Relaxed surfaces of ClTe2SeCu4 (I-42m)

Miller indices refer to the conventional cell with roughly a = 5.4 Å, c = 12.1 Å. A slab's termination, or an adsorbate's site, needn't be the most stable one. Unless it was free, the lattice is the bulk crystal's, which may come from another functional.

A (112) slab (3 Cl, 12 Cu, 3 Se and 6 Te atoms), relaxed in r2SCAN with the first 8 atoms held:
24
Lattice="7.1956 0 0 0 7.6396 0 0 0 21.6383" pbc="T T F"
Cl 3.14 0 10.367
Te 6.738 1.91 10.367
Se 3.14 3.82 10.367
Te 6.738 5.73 10.367
Cu 4.332 1.948 11.114
Cu 4.332 5.692 11.114
Cu 0.954 3.82 11.207
Cu 0.914 0 11.271
Se 4.893 0 6.97
Cl 4.896 3.82 7.229
Te 1.226 1.903 7.423
Te 1.226 5.737 7.423
Cu 2.781 0 7.932
Cu 5.944 1.843 7.91
Cu 5.944 5.796 7.91
Cu 2.731 3.82 8.041
Cu 5.751 3.82 12.107
Cu 6.205 0 12.899
Cu 2.453 1.924 13.19
Cu 2.453 5.715 13.19
Cl 1.237 3.82 13.567
Se 1.264 0 13.662
Te 4.879 1.978 13.68
Te 4.879 5.662 13.68

A (112) slab (3 Cl, 12 Cu, 3 Se and 6 Te atoms), relaxed in r2SCAN with the first 12 atoms held:
24
Lattice="7.1956 0 0 0 7.6396 0 0 0 21.6383" pbc="T T F"
Se 4.893 0 5.72
Cl 4.896 3.82 5.979
Te 1.226 1.903 6.173
Te 1.226 5.737 6.173
Cu 2.781 0 6.682
Cu 5.944 1.843 6.66
Cu 5.944 5.796 6.66
Cu 2.731 3.82 6.791
Cl 3.14 0 9.117
Te 6.738 1.91 9.117
Se 3.14 3.82 9.117
Te 6.738 5.73 9.117
Cu 4.22 1.895 10.011
Cu 4.22 5.744 10.011
Cu 1.026 0 10.13
Cu 0.99 3.82 10.11
Cu 5.687 3.82 10.794
Cu 6.165 0 11.503
Cu 2.465 1.888 12.061
Cu 2.465 5.752 12.061
Cl 1.275 3.82 12.416
Se 1.202 0 12.502
Te 4.915 1.982 12.475
Te 4.915 5.658 12.475

A (112) slab (3 Cl, 12 Cu, 3 Se and 6 Te atoms), relaxed in r2SCAN with the first 12 atoms held:
24
Lattice="7.1956 0 0 0 7.6396 0 0 0 21.6383" pbc="T T F"
Se 1.264 0 6.727
Te 4.879 1.978 6.709
Te 4.879 5.662 6.709
Cl 1.237 3.82 6.821
Cu 2.453 1.924 7.199
Cu 2.453 5.715 7.199
Cu 6.205 0 7.49
Cu 5.751 3.82 8.281
Cu 0.914 0 9.117
Cu 0.954 3.82 9.182
Cu 4.332 1.948 9.274
Cu 4.332 5.692 9.274
Cl 3.159 0 10.037
Se 3.13 3.82 10.068
Te 6.785 1.895 10.205
Te 6.785 5.745 10.205
Cu 2.7 3.82 12.384
Cu 2.752 0 12.481
Cu 5.852 1.839 12.624
Cu 5.852 5.801 12.624
Te 1.176 1.899 12.957
Te 1.176 5.741 12.957
Cl 4.824 3.82 13.284
Se 4.803 0 13.558

A (112) slab with H added as an adsorbate (3 Cl, 12 Cu, 1 H, 3 Se and 6 Te atoms), relaxed in r2SCAN with the first 12 atoms held:
25
Lattice="7.1956 0 0 0 7.6396 0 0 0 21.6383" pbc="T T F"
Se 1.264 0 6.727
Te 4.879 1.978 6.709
Te 4.879 5.662 6.709
Cl 1.237 3.82 6.821
Cu 2.453 1.924 7.199
Cu 2.453 5.715 7.199
Cu 6.205 0 7.49
Cu 5.751 3.82 8.281
Cu 0.914 0 9.117
Cu 0.954 3.82 9.182
Cu 4.332 1.948 9.274
Cu 4.332 5.692 9.274
Cl 3.143 0 10.084
Te 6.76 1.906 10.142
Se 3.126 3.82 10.092
Te 6.762 5.735 10.144
Cu 2.76 3.813 12.415
Cu 2.648 0.007 12.463
Cu 6.113 1.996 12.605
Cu 6.111 5.645 12.61
Se 4.927 0 13.163
Te 1.307 1.95 13.243
Te 1.31 5.69 13.225
Cl 4.906 3.82 13.341
H 4.843 0.002 14.63

A (112) slab with O2H added as an adsorbate (3 Cl, 12 Cu, 1 H, 2 O, 3 Se and 6 Te atoms), relaxed in r2SCAN with the first 12 atoms held:
27
Lattice="7.1956 0 0 0 7.6396 0 0 0 21.6383" pbc="T T F"
Se 1.264 0 6.727
Te 4.879 1.978 6.709
Te 4.879 5.662 6.709
Cl 1.237 3.82 6.821
Cu 2.453 1.924 7.199
Cu 2.453 5.715 7.199
Cu 6.205 0 7.49
Cu 5.751 3.82 8.281
Cu 0.914 0 9.117
Cu 0.954 3.82 9.182
Cu 4.332 1.948 9.274
Cu 4.332 5.692 9.274
Se 3.131 3.828 10.113
Cl 3.182 7.634 10.099
Te 6.775 1.897 10.176
Te 6.756 5.729 10.153
Cu 3.049 0.11 12.545
Cu 3.007 3.711 12.463
Cu 6.232 1.835 12.671
Cu 6.311 5.774 12.69
Te 1.606 5.715 13.154
Te 1.476 1.91 13.269
Cl 5.163 3.812 13.281
Se 5.153 7.602 13.534
O 1.818 5.87 15.164
H 3.635 6.338 15.45
O 3.147 5.498 15.541

A (112) slab with O2H added as an adsorbate (3 Cl, 12 Cu, 1 H, 2 O, 3 Se and 6 Te atoms), relaxed in r2SCAN with the first 12 atoms held:
27
Lattice="7.1956 0 0 0 7.6396 0 0 0 21.6383" pbc="T T F"
Se 1.264 0 6.727
Te 4.879 1.978 6.709
Te 4.879 5.662 6.709
Cl 1.237 3.82 6.821
Cu 2.453 1.924 7.199
Cu 2.453 5.715 7.199
Cu 6.205 0 7.49
Cu 5.751 3.82 8.281
Cu 0.914 0 9.117
Cu 0.954 3.82 9.182
Cu 4.332 1.948 9.274
Cu 4.332 5.692 9.274
Se 3.127 3.82 10.097
Te 6.761 5.735 10.14
Cl 3.148 7.636 10.086
Te 6.765 1.901 10.155
Cu 2.804 3.83 12.429
Cu 2.715 7.627 12.454
Cu 6.128 1.972 12.632
Cu 6.157 5.664 12.619
Se 4.973 7.626 13.144
Te 1.346 1.936 13.203
Cl 4.957 3.825 13.33
Te 1.358 5.695 13.271
O 4.897 7.49 15.012
H 3.237 0.48 15.63
O 4.106 0.907 15.558
